Relaxed structures from a DFT study of these cases:
- MoO2Cl2 adsorbed on a full inhibitor layer of butyl(dimethylamino)dimethylsilane (bound by SiMe2(nBu)(NMe2) + H* → SiC6H15* + C2H7N; 2.1 per nm²) on amorphous SiO2 with 4.1 OH per nm²
- the reaction O-H* + MoO2Cl2 → O-MoO2Cl* + HCl at a full inhibitor layer of butyl(dimethylamino)dimethylsilane (bound by SiMe2(nBu)(NMe2) + H* → SiC6H15* + C2H7N; 2.1 per nm²) on amorphous SiO2 with 4.1 OH per nm²
- the reaction O-[C6H15Si]* + MoO2Cl2 → O-MoOCl2(O[C6H15Si])* at a full inhibitor layer of butyl(dimethylamino)dimethylsilane (bound by SiMe2(nBu)(NMe2) + H* → SiC6H15* + C2H7N; 2.1 per nm²) on amorphous SiO2 with 4.1 OH per nm²
- MoO2Cl2 adsorbed on a full inhibitor layer of butyl(dimethylamino)dimethylsilane (bound by SiMe2(nBu)(NMe2) + H* → SiC6H15* + C2H7N; 2.1 per nm²), less one molecule per cell, on amorphous SiO2 with 4.1 OH per nm²
- the reaction O-H* + MoO2Cl2 → O-MoO2Cl* + HCl at a full inhibitor layer of butyl(dimethylamino)dimethylsilane (bound by SiMe2(nBu)(NMe2) + H* → SiC6H15* + C2H7N; 2.1 per nm²), less one molecule per cell, on amorphous SiO2 with 4.1 OH per nm²
- the reaction O-[C6H15Si]* + MoO2Cl2 → O-MoOCl2(O[C6H15Si])* at a full inhibitor layer of butyl(dimethylamino)dimethylsilane (bound by SiMe2(nBu)(NMe2) + H* → SiC6H15* + C2H7N; 2.1 per nm²), less one molecule per cell, on amorphous SiO2 with 4.1 OH per nm²

They can include metastable forms and reference structures, such as a clean host or a free molecule. Learned potentials proposed many of the starting structures, and made any amorphous part.

A slab (C18Cl2H54MoO62Si32), relaxed in r2SCAN+rVV10 with the first 34 atoms held:
169
Lattice="12.0481 0 0 -0.1842 12.0409 0 0 0 30" pbc="T T F"
H 6.495 8.504 6
H 1.397 2.37 6.221
H 5.891 4.253 6.189
H 11.44 11.547 6.236
O 0.269 11.591 6.618
O 0.771 2.226 6.933
O 8.161 3.645 7.092
H 10.633 4.226 7.212
Si 6.606 3.958 7.436
Si 6.571 8.685 7.449
Si 0.771 0.764 7.654
O 7.192 10.182 7.744
H 2.94 4.14 7.884
Si 9.444 3.98 8.027
O 5.941 2.668 8.148
O 7.549 7.546 8.092
O 5.076 8.57 8.086
O 2.237 0.405 8.21
O 6.488 5.182 8.481
O 9.145 0.083 8.704
O 11.695 0.874 8.784
O 9.067 5.368 8.81
O 3.884 10.753 8.875
O 9.703 2.679 8.951
Si 7.654 6.183 8.968
Si 7.948 10.878 9.001
Si 3.326 0.06 9.346
Si 10.2 1.178 9.301
Si 4.285 9.267 9.312
O 8.806 9.659 9.647
O 2.968 8.441 9.835
O 6.863 11.426 10.101
O 5.329 9.28 10.562
O 2.308 11.819 10.685
Si 3.008 4.307 9.332
O 2.975 5.898 9.497
O 4.471 1.168 9.663
Si 5.361 2.522 9.667
O 4.38 3.754 9.986
O 1.795 3.596 10.138
O 7.315 6.466 10.516
Si 2.824 7.036 10.605
O 6.547 2.641 10.789
O 10.329 1.076 10.905
Si 9.198 9.493 11.217
O 1.383 6.823 11.334
O 11.735 3.248 11.538
O 10.667 10.062 11.48
O 4.119 7.039 11.598
Si 1.303 3.324 11.658
O 9.016 7.982 11.735
Si 7.093 11.492 11.703
O 9.069 3.167 11.826
Si 10.478 2.323 11.927
Si 4.97 8.401 11.921
Si 7.606 2.442 12.001
Si 7.677 7.088 11.956
Si 2.013 0.315 12.13
O 7.94 0.868 12.054
O 8.167 10.365 12.108
O 1.992 1.948 12.196
O 0.305 11.897 12.334
O 6.412 7.958 12.515
O 1.665 4.595 12.627
O 5.844 11.307 12.704
Si 1.14 6.134 12.8
Si 11.426 10.664 12.775
O 3.982 9.271 12.852
O 8.022 5.936 13.015
O 0.316 9.433 13.24
O 2.745 11.637 13.258
O 10.745 1.851 13.44
O 7.114 2.814 13.497
O 11.709 6.093 13.481
H 3.744 3.868 13.622
H 4.47 2.266 13.784
O 1.91 7.206 13.769
H 9.482 3.871 13.86
Si 3.374 10.301 13.947
O 10.367 11.278 13.865
C 4.126 3.139 14.339
Si 1.135 8.546 14.323
H 7.951 10.26 14.318
Si 5.959 11.282 14.359
Si 10.307 0.73 14.538
Si 8.518 5.788 14.55
O 9.245 4.316 14.682
O 8.754 1.084 14.836
Si 7.345 1.896 14.838
H 4.993 3.593 14.826
O 6.214 0.755 14.873
H 2.245 2.224 14.904
O 9.667 6.889 14.897
O 2.286 9.526 14.872
O 7.158 10.327 14.859
O 4.566 10.723 14.93
Si 11.258 6.611 14.998
H 5.48 8.261 15.222
H 2.109 4.667 15.256
O -0.004 8.009 15.333
C 3.071 2.773 15.371
H 4.448 6.829 15.391
O 7.319 5.876 15.572
O 11.174 0.871 15.867
C 5.078 7.539 15.935
C 2.52 4.021 16.043
H 3.504 2.104 16.124
O 7.127 2.797 16.158
H 9.506 3.773 16.185
O 11.616 5.578 16.161
H 1.443 11.314 16.183
H 10.638 9.829 16.334
H 3.35 4.59 16.476
H 2.355 6.92 16.595
H 4.45 8.09 16.638
H 0.704 3.073 16.754
Si 6.498 6.684 16.767
H 7.975 8.656 16.887
H 1.855 0.725 17.127
C 1.457 3.783 17.12
C 1.195 11.777 17.144
H 3.447 10.152 17.187
C 10.412 10.457 17.198
H 9.344 10.697 17.181
Si 11.402 12.033 17.237
H 5.278 4.674 17.401
Cl 9.582 3.511 17.491
Si 0.584 5.39 17.483
C 1.795 6.806 17.524
C 7.651 7.884 17.587
H 1.292 7.751 17.738
O 7.693 0.62 17.889
Mo 7.052 2.171 17.963
H 1.905 3.332 18.012
C 5.929 5.364 17.952
H 8.54 7.375 17.968
H 3.803 11.644 18.027
H 10.591 9.859 18.096
C 3.281 10.686 18.126
O 5.401 1.958 18.208
H 6.827 4.804 18.25
H 2.52 6.628 18.323
C 1.786 10.944 18.285
H 7.165 8.385 18.428
H 1.266 9.979 18.354
C 11.192 0.922 18.797
H 11.673 1.9 18.827
H 4.619 6.78 18.945
H 10.121 1.051 18.953
H 10.861 6.145 19.048
H 3.577 4.517 19.119
C 11.696 5.442 19.093
H 4.934 9.693 19.13
C 5.216 5.894 19.201
H 1.61 11.449 19.242
C 3.871 9.891 19.283
H 11.301 4.477 19.407
H 3.363 8.929 19.396
H 11.577 0.338 19.638
C 4.3 4.87 19.864
H 0.33 5.794 19.872
H 5.96 6.245 19.925
Cl 7.7 2.951 20.033
H 4.885 3.991 20.15
H 3.768 10.431 20.228
H 2.979 6.313 20.806
C 3.57 5.432 21.075
H 2.894 4.696 21.514
H 4.276 5.74 21.85

A slab (C18ClH53MoO62Si32), relaxed in r2SCAN+rVV10 with the first 34 atoms held:
167
Lattice="12.0481 0 0 -0.1842 12.0409 0 0 0 30" pbc="T T F"
H 6.495 8.504 6
H 1.397 2.37 6.221
H 5.891 4.253 6.189
H 11.44 11.547 6.236
O 0.269 11.591 6.618
O 0.771 2.226 6.933
O 8.161 3.645 7.092
H 10.633 4.226 7.212
Si 6.606 3.958 7.436
Si 6.571 8.685 7.449
Si 0.771 0.764 7.654
O 7.192 10.182 7.744
H 2.94 4.14 7.884
Si 9.444 3.98 8.027
O 5.941 2.668 8.148
O 7.549 7.546 8.092
O 5.076 8.57 8.086
O 2.237 0.405 8.21
O 6.488 5.182 8.481
O 9.145 0.083 8.704
O 11.695 0.874 8.784
O 9.067 5.368 8.81
O 3.884 10.753 8.875
O 9.703 2.679 8.951
Si 7.654 6.183 8.968
Si 7.948 10.878 9.001
Si 3.326 0.06 9.346
Si 10.2 1.178 9.301
Si 4.285 9.267 9.312
O 8.806 9.659 9.647
O 2.968 8.441 9.835
O 6.863 11.426 10.101
O 5.329 9.28 10.562
O 2.308 11.819 10.685
Si 3.012 4.302 9.328
O 3.02 5.897 9.463
O 4.472 1.163 9.66
Si 5.36 2.517 9.666
O 4.376 3.744 9.989
O 1.794 3.612 10.146
O 7.302 6.466 10.514
Si 2.851 7.024 10.575
O 6.522 2.63 10.806
O 10.326 1.087 10.905
Si 9.175 9.471 11.221
O 1.401 6.802 11.269
O 11.715 3.265 11.525
O 10.655 10.015 11.485
O 4.125 7.034 11.59
Si 1.28 3.32 11.655
Si 7.085 11.499 11.704
O 9.036 3.17 11.766
O 8.989 7.965 11.755
Si 10.445 2.355 11.92
Si 4.97 8.397 11.92
Si 7.598 2.453 12.007
Si 7.657 7.054 11.969
Si 1.992 0.301 12.126
O 7.924 0.872 12.076
O 8.151 10.36 12.11
O 1.958 1.935 12.198
O 0.296 11.847 12.316
O 6.402 7.948 12.527
O 1.643 4.585 12.636
Si 1.128 6.133 12.725
O 5.824 11.318 12.697
Si 11.413 10.625 12.771
O 3.979 9.264 12.859
O 7.971 5.879 13.01
O 11.649 6.182 13.282
O 0.276 9.392 13.284
O 2.71 11.617 13.265
O 10.747 1.833 13.41
O 7.104 2.819 13.514
O 1.897 7.17 13.73
H 4.458 2.584 13.869
H 3.821 4.228 13.929
O 10.362 11.25 13.856
Si 3.35 10.284 13.951
H 7.865 10.206 14.235
Si 1.125 8.49 14.327
Si 5.929 11.306 14.351
Si 10.312 0.714 14.489
C 4.116 3.372 14.541
Si 8.469 5.69 14.546
O 9.151 4.214 14.692
O 8.76 1.028 14.823
Si 7.391 1.887 14.823
H 2.153 2.517 14.788
Si 11.216 6.554 14.828
O 7.133 10.353 14.845
O 6.207 0.783 14.871
O 9.626 6.818 14.853
O 2.271 9.485 14.877
O 4.534 10.748 14.93
H 4.971 3.688 15.146
H 5.213 8.111 15.058
H 10.001 4.194 15.151
H 4.261 6.646 15.342
O 0.006 7.871 15.333
C 2.967 2.898 15.415
O 7.237 5.868 15.533
H 2.138 4.848 15.63
O 11.182 0.867 15.823
O 11.574 5.304 15.776
C 4.874 7.412 15.825
H 3.292 2.062 16.043
H 1.482 11.491 16.171
O 7.226 2.671 16.256
C 2.411 4.013 16.292
H 10.655 9.762 16.256
H 4.243 7.973 16.519
H 0.665 2.777 16.62
Si 6.354 6.68 16.671
H 7.751 8.709 16.673
H 3.198 4.402 16.946
H 9.3 10.632 16.989
C 1.204 3.578 17.141
C 10.368 10.408 17.088
C 1.146 11.732 17.185
Si 11.348 11.988 17.174
H 3.57 10.376 17.27
H 1.799 0.652 17.428
H 5.367 4.577 17.403
Si -0.014 4.963 17.35
C 7.421 7.998 17.432
H 1.655 6.78 17.561
H 9.979 3.642 17.719
O 6.962 0.244 17.811
Mo 6.628 1.89 17.858
C 5.84 5.41 17.939
H 8.308 7.572 17.91
H 1.254 9.678 17.857
O 4.959 2.038 18.029
H 10.491 9.832 18.01
H 1.532 3.155 18.096
C 0.756 6.478 18.106
H 0.069 7.328 18.11
C 10.457 4.49 18.217
H 9.749 5.324 18.202
H 6.872 8.565 18.188
C 1.638 10.66 18.162
C 3.158 10.592 18.26
H 6.748 5.014 18.412
H 3.996 6.368 18.53
H 3.544 11.579 18.538
C 11.003 0.896 18.684
H 9.926 1.081 18.686
H 11.514 1.856 18.764
C 4.885 5.942 19.011
H 3.248 8.556 19.002
H 1.045 6.275 19.14
H 1.226 10.845 19.164
H 10.616 4.208 19.26
C 3.631 9.547 19.26
H 4.721 9.485 19.292
H 3.897 4.096 19.494
H 5.358 6.773 19.547
H 11.232 0.32 19.585
Cl 7.664 2.683 19.708
C 4.433 4.892 20.021
H 3.281 9.777 20.27
H 5.314 4.419 20.467
H 2.676 5.971 20.696
C 3.558 5.483 21.118
H 4.103 6.239 21.689
H 3.215 4.719 21.818

A slab (C18H54O60Si32), relaxed in r2SCAN+rVV10 with the first 34 atoms held:
164
Lattice="12.0481 0 0 -0.1842 12.0409 0 0 0 30" pbc="T T F"
H 6.495 8.504 6
H 1.397 2.37 6.221
H 5.891 4.253 6.189
H 11.44 11.547 6.236
O 0.269 11.591 6.618
O 0.771 2.226 6.933
O 8.161 3.645 7.092
H 10.633 4.226 7.212
Si 6.606 3.958 7.436
Si 6.571 8.685 7.449
Si 0.771 0.764 7.654
O 7.192 10.182 7.744
H 2.94 4.14 7.884
Si 9.444 3.98 8.027
O 5.941 2.668 8.148
O 7.549 7.546 8.092
O 5.076 8.57 8.086
O 2.237 0.405 8.21
O 6.488 5.182 8.481
O 9.145 0.083 8.704
O 11.695 0.874 8.784
O 9.067 5.368 8.81
O 3.884 10.753 8.875
O 9.703 2.679 8.951
Si 7.654 6.183 8.968
Si 7.948 10.878 9.001
Si 3.326 0.06 9.346
Si 10.2 1.178 9.301
Si 4.285 9.267 9.312
O 8.806 9.659 9.647
O 2.968 8.441 9.835
O 6.863 11.426 10.101
O 5.329 9.28 10.562
O 2.308 11.819 10.685
Si 3.014 4.298 9.329
O 3.022 5.893 9.469
O 4.471 1.162 9.659
Si 5.362 2.514 9.664
O 4.378 3.742 9.99
O 1.797 3.606 10.148
O 7.301 6.464 10.516
Si 2.852 7.024 10.575
O 6.53 2.623 10.792
O 10.348 1.09 10.902
Si 9.175 9.474 11.223
O 1.401 6.803 11.269
O 11.722 3.27 11.542
O 10.654 10.016 11.5
O 4.123 7.04 11.596
O 9.043 3.174 11.746
Si 1.286 3.317 11.659
O 8.994 7.963 11.749
Si 7.092 11.505 11.707
Si 10.448 2.356 11.922
Si 4.971 8.402 11.919
O 7.967 0.868 12.031
Si 7.611 2.442 11.988
Si 7.654 7.069 11.963
Si 1.997 0.299 12.129
O 8.142 10.352 12.112
O 1.964 1.934 12.209
O 0.303 11.842 12.326
O 6.404 7.96 12.522
O 1.656 4.585 12.636
Si 1.143 6.131 12.725
O 5.846 11.371 12.731
Si 11.417 10.624 12.784
O 4 9.28 12.862
O 7.939 5.909 13.032
O 11.671 6.185 13.301
O 0.286 9.391 13.295
O 2.719 11.619 13.268
O 10.742 1.821 13.41
O 7.099 2.79 13.482
O 1.92 7.169 13.725
H 4.579 2.794 13.91
H 3.791 4.37 13.907
O 10.374 11.243 13.88
Si 3.373 10.295 13.955
Si 1.151 8.488 14.323
H 7.906 10.294 14.333
Si 5.938 11.349 14.389
Si 10.282 0.714 14.492
O 9.319 4.233 14.494
Si 8.56 5.669 14.503
C 4.189 3.584 14.552
O 8.723 0.993 14.786
Si 7.382 1.917 14.849
Si 11.238 6.57 14.841
O 9.645 6.853 14.841
H 2.372 2.496 14.908
O 2.303 9.471 14.872
O 7.119 10.359 14.884
O 4.542 10.763 14.947
O 6.205 0.808 14.955
H 10.111 4.167 15.045
H 5.486 8.058 15.037
H 5.034 4.003 15.103
H 4.496 6.59 15.158
O 0.044 7.873 15.349
C 3.12 3.047 15.49
H 2.04 4.882 15.538
O 7.403 5.641 15.621
C 5.075 7.32 15.729
O 11.123 0.895 15.844
O 11.555 5.322 15.804
H 1.343 11.239 15.994
H 7.389 3.789 16.056
H 3.563 2.323 16.184
O 7.315 2.831 16.168
C 2.402 4.145 16.267
H 10.723 9.764 16.308
H 4.389 7.852 16.395
H 1.734 0.803 16.626
H 0.73 2.811 16.572
Si 6.462 6.536 16.68
H 7.914 8.529 16.7
H 3.113 4.685 16.903
C 1.208 11.84 16.899
H 9.366 10.659 17
C 1.232 3.622 17.115
C 10.43 10.432 17.121
Si 11.416 12.015 17.152
H 5.37 4.465 17.396
Si 11.971 4.917 17.371
C 7.537 7.839 17.458
H 1.683 9.236 17.538
H 9.97 3.462 17.602
H 3.142 11.308 17.675
H 1.511 6.763 17.818
C 5.856 5.29 17.932
H 8.392 7.405 17.982
C 2.099 11.287 18.012
H 1.592 3.184 18.052
C 10.392 4.31 18.148
H 9.648 5.112 18.139
H 10.538 9.879 18.057
C 0.563 6.428 18.244
H 11.91 7.264 18.18
H 6.967 8.43 18.179
H 6.724 4.837 18.428
C 1.755 9.864 18.433
H 4.05 6.35 18.496
C 11.209 0.891 18.723
H 10.143 1.119 18.798
H 11.763 1.827 18.801
H 3.765 9.224 18.923
H 0.761 9.842 18.897
H 2.051 11.944 18.889
C 4.899 5.854 18.984
H 10.53 3.999 19.185
H 3.821 4.035 19.345
H 0.729 6.211 19.302
C 2.779 9.277 19.394
H 11.478 0.274 19.585
H 5.4 6.634 19.57
H 2.507 8.269 19.712
C 4.364 4.785 19.932
H 2.876 9.895 20.29
H 5.209 4.258 20.387
H 2.605 5.872 20.581
C 3.461 5.353 21.017
H 3.999 6.075 21.635
H 3.077 4.571 21.674

A slab (C18Cl2H54MoO62Si32), relaxed in r2SCAN+rVV10 with the first 34 atoms held:
169
Lattice="12.0481 0 0 -0.1842 12.0409 0 0 0 30" pbc="T T F"
H 6.495 8.504 6
H 1.397 2.37 6.221
H 5.891 4.253 6.189
H 11.44 11.547 6.235
O 0.269 11.591 6.618
O 0.771 2.226 6.933
O 8.161 3.645 7.092
H 10.633 4.226 7.212
Si 6.606 3.958 7.436
Si 6.571 8.685 7.449
Si 0.771 0.764 7.654
O 7.192 10.182 7.744
H 2.94 4.14 7.884
Si 9.444 3.98 8.027
O 5.941 2.668 8.148
O 7.549 7.546 8.092
O 5.076 8.57 8.086
O 2.237 0.405 8.21
O 6.488 5.182 8.481
O 9.145 0.083 8.704
O 11.695 0.874 8.784
O 9.067 5.368 8.81
O 3.884 10.753 8.875
O 9.703 2.679 8.951
Si 7.654 6.183 8.968
Si 7.948 10.878 9.001
Si 3.326 0.06 9.346
Si 10.2 1.178 9.301
Si 4.285 9.267 9.312
O 8.806 9.659 9.647
O 2.968 8.441 9.835
O 6.863 11.426 10.101
O 5.329 9.28 10.562
O 2.308 11.819 10.685
Si 3.006 4.307 9.331
O 2.987 5.899 9.493
O 4.466 1.168 9.662
Si 5.356 2.52 9.66
O 4.374 3.751 9.985
O 1.791 3.607 10.146
O 7.326 6.449 10.527
Si 2.833 7.037 10.598
O 6.534 2.639 10.777
O 10.356 1.095 10.902
Si 9.192 9.475 11.215
O 1.391 6.832 11.321
O 10.68 10.022 11.442
O 11.732 3.281 11.559
O 4.117 7.046 11.604
O 9.06 3.178 11.734
Si 1.296 3.34 11.665
O 9.017 7.965 11.743
Si 7.11 11.49 11.71
Si 10.462 2.362 11.918
Si 4.979 8.402 11.924
O 7.959 0.873 12.018
Si 7.624 2.447 11.959
Si 7.683 7.066 11.975
Si 2.006 0.326 12.12
O 8.176 10.36 12.096
O 1.983 1.959 12.208
O 0.306 11.884 12.309
O 6.412 7.942 12.518
O 1.664 4.61 12.636
Si 11.447 10.628 12.72
O 5.877 11.333 12.75
Si 1.153 6.156 12.785
O 4 9.281 12.867
O 8.007 5.924 13.061
O 0.359 9.416 13.187
H 4.743 3.378 13.279
O 2.739 11.654 13.253
O 10.75 1.802 13.406
O 11.717 6.153 13.447
O 7.131 2.818 13.452
H 3.934 4.925 13.488
O 1.931 7.223 13.763
O 10.391 11.211 13.829
Si 3.375 10.322 13.939
C 4.446 4.122 14.018
Si 1.151 8.563 14.307
Si 10.25 0.657 14.417
H 5.359 4.543 14.442
Si 5.944 11.37 14.404
O 9.439 4.242 14.495
Si 8.634 5.658 14.527
H 2.827 2.832 14.65
O 8.704 0.982 14.736
Si 7.37 1.937 14.808
O 6.177 0.852 14.915
O 9.682 6.846 14.923
O 2.28 9.562 14.881
O 4.545 10.774 14.933
Si 11.283 6.636 14.968
O 7.126 10.432 14.976
C 3.555 3.519 15.097
H 2.222 5.167 15.129
H 4.845 6.951 15.176
H 5.999 8.297 15.24
H 9.932 4.029 15.298
O 0 8.041 15.32
H 7.88 10.855 15.399
O 7.479 5.568 15.649
O 11.054 0.753 15.838
H 4.161 2.914 15.783
C 5.461 7.562 15.842
C 2.802 4.596 15.862
H 7.382 3.807 16.023
O 7.307 2.843 16.126
O 11.693 5.575 16.105
H 3.51 5.317 16.28
H 4.794 8.113 16.51
H 2.574 11.973 16.499
H 1.299 3.232 16.603
Si 6.663 6.505 16.782
H 2.278 7.295 16.851
C 1.867 4.095 16.965
H 8.392 8.252 17.07
H 5.126 0.091 17.248
H 3.115 1.506 17.173
H 5.3 4.552 17.194
O 10.116 2.857 17.264
C 3.012 0.448 17.432
Si 0.673 5.452 17.425
H 3.666 9.92 17.48
Mo 10.692 1.326 17.601
H 0.278 10.388 17.612
Cl 8.839 11.717 17.579
C 1.629 7.034 17.69
C 7.964 7.469 17.701
H 2.437 3.748 17.835
H 6.136 9.958 17.762
C 5.782 5.272 17.869
H 0.964 7.878 17.878
O 0.416 1.41 17.997
H 8.773 6.798 18.001
C 4.152 11.95 17.985
C 4.109 10.466 18.322
H 7.521 4.085 18.418
H 4.957 5.783 18.383
Si 1.579 0.317 18.611
H 2.269 6.907 18.57
H 7.568 7.94 18.602
C 5.486 9.904 18.639
C 0.532 10.709 18.627
H 5.497 2.692 18.685
H 4.626 0.473 18.879
H 11.053 4.288 18.891
C 6.62 4.495 18.89
H 5.427 8.859 18.949
C 11.704 5.158 18.953
H 1.176 9.939 19.055
H 11.078 6.03 19.159
H 3.445 10.299 19.179
H 11.662 10.739 19.221
H 5.968 10.466 19.444
C 5.827 3.345 19.502
H 6.968 5.17 19.681
H 0.316 5.022 19.815
Cl 10.259 1.308 19.906
H 4.917 3.75 19.964
H 7.497 2.085 20.06
H 2.445 1.944 20.242
C 2 0.948 20.305
C 6.615 2.534 20.52
H 2.724 0.288 20.788
H 1.114 1.006 20.938
H 6.015 1.728 20.947
H 6.958 3.163 21.346

A slab (C18Cl2H54MoO62Si32), relaxed in r2SCAN+rVV10 with the first 34 atoms held:
169
Lattice="12.0481 0 0 -0.1842 12.0409 0 0 0 30" pbc="T T F"
H 6.495 8.504 6
H 1.397 2.37 6.221
H 5.891 4.253 6.189
H 11.44 11.547 6.236
O 0.269 11.591 6.618
O 0.771 2.226 6.933
O 8.161 3.645 7.092
H 10.633 4.226 7.212
Si 6.606 3.958 7.436
Si 6.571 8.685 7.449
Si 0.771 0.764 7.654
O 7.192 10.182 7.744
H 2.94 4.14 7.884
Si 9.444 3.98 8.027
O 5.941 2.668 8.148
O 7.549 7.546 8.092
O 5.076 8.57 8.086
O 2.237 0.405 8.21
O 6.488 5.182 8.481
O 9.145 0.083 8.704
O 11.695 0.874 8.784
O 9.067 5.368 8.81
O 3.884 10.753 8.875
O 9.703 2.679 8.951
Si 7.654 6.183 8.968
Si 7.948 10.878 9.001
Si 3.326 0.06 9.346
Si 10.2 1.178 9.301
Si 4.285 9.267 9.312
O 8.806 9.659 9.647
O 2.968 8.441 9.835
O 6.863 11.426 10.101
O 5.329 9.28 10.562
O 2.308 11.819 10.685
Si 3.016 4.306 9.331
O 3.023 5.9 9.481
O 4.472 1.162 9.659
Si 5.365 2.511 9.669
O 4.378 3.739 9.992
O 1.787 3.631 10.144
O 7.303 6.455 10.52
Si 2.847 7.031 10.589
O 6.53 2.607 10.808
O 10.355 1.098 10.904
Si 9.179 9.457 11.215
O 1.403 6.817 11.299
O 10.673 9.982 11.444
O 11.711 3.3 11.546
O 4.117 7.049 11.61
Si 1.277 3.343 11.655
O 8.995 7.949 11.746
Si 7.104 11.489 11.708
O 9.042 3.159 11.78
Si 10.459 2.359 11.93
Si 4.965 8.413 11.924
Si 7.609 2.421 12.009
Si 7.648 7.065 11.97
Si 1.991 0.312 12.117
O 7.979 0.85 12.052
O 8.158 10.342 12.1
O 1.94 1.943 12.173
O 0.306 11.83 12.303
O 6.4 7.967 12.515
O 1.66 4.598 12.645
Si 11.43 10.594 12.726
O 5.855 11.358 12.73
Si 1.147 6.146 12.76
O 3.979 9.296 12.855
O 7.92 5.914 13.055
O 0.296 9.37 13.249
O 11.679 6.194 13.346
O 2.722 11.658 13.264
O 10.801 1.804 13.41
O 7.103 2.752 13.511
O 1.922 7.186 13.763
O 10.353 11.215 13.787
H 4.131 2.222 13.854
Si 3.354 10.321 13.944
H 3.881 3.956 14.072
Si 1.14 8.513 14.333
Si 10.342 0.658 14.45
Si 5.96 11.297 14.383
O 9.324 4.244 14.515
Si 8.549 5.676 14.526
H 1.749 2.694 14.561
C 3.892 2.992 14.589
H 7.984 10.325 14.605
O 8.832 1.033 14.851
Si 7.439 1.893 14.875
H 4.567 6.428 14.853
Si 11.225 6.608 14.878
O 9.627 6.868 14.851
H 5.409 7.989 14.899
O 2.264 9.538 14.874
O 7.062 10.221 14.862
O 4.537 10.77 14.933
O 6.319 0.731 14.987
H 10.113 4.199 15.072
C 2.568 2.726 15.285
H 4.707 3.012 15.318
O 0.021 7.928 15.359
C 4.999 7.185 15.512
O 7.4 5.618 15.653
O 11.322 0.695 15.768
H 2.581 1.74 15.76
H 2.128 4.747 15.795
O 11.54 5.38 15.863
H 7.376 3.775 16.065
H 4.189 7.608 16.114
O 7.318 2.813 16.185
C 2.235 3.789 16.324
H 0.35 2.763 16.564
Si 6.33 6.494 16.606
H 4.3 0.54 16.675
H 7.566 8.619 16.73
Cl 9.583 10.571 16.767
H 3.082 3.931 17.004
C 0.974 3.458 17.139
H 5.162 4.456 17.315
H 3.613 9.721 17.282
Si 11.952 4.946 17.428
C 7.267 7.856 17.449
H 6.198 11.223 17.488
Mo 11.37 11.924 17.463
O 1.148 11.997 17.483
C 4.082 0.775 17.72
H 3.655 1.785 17.723
H 1.722 6.601 17.651
H 9.809 3.757 17.764
C 5.607 5.306 17.847
H 2.023 9.296 17.944
H 8.165 7.496 17.957
H 6.031 1.583 18.127
H 1.225 2.934 18.067
C 2.939 9.86 18.129
C 0.82 6.357 18.219
H 6.635 8.345 18.197
C 10.359 4.54 18.295
H 4.762 5.837 18.31
H 0.207 7.26 18.275
H 9.71 5.418 18.364
Si 2.58 11.67 18.379
C 5.39 0.79 18.529
O 10.978 1.057 18.492
H 7.269 4.093 18.5
C 5.997 11.528 18.521
H 8.119 0.402 18.836
C 6.544 4.787 18.939
H 3.411 9.44 19.021
Cl 11.551 10.182 19.036
H 5.402 10.722 18.965
H 1.127 6.097 19.236
H 10.533 4.176 19.311
H 7.881 10.738 19.278
C 7.308 11.667 19.283
H 7.13 5.61 19.367
H 5.185 1.068 19.569
H 5.111 3.347 19.628
C 2.405 0.086 20.146
C 5.8 4.077 20.066
H 2.121 1.139 20.223
H 7.125 11.947 20.324
H 7.331 2.62 20.529
H 5.176 4.806 20.596
H 1.43 11.522 20.587
H 3.127 11.988 20.741
C 6.739 3.382 21.041
H 7.435 4.095 21.491
H 6.194 2.893 21.852
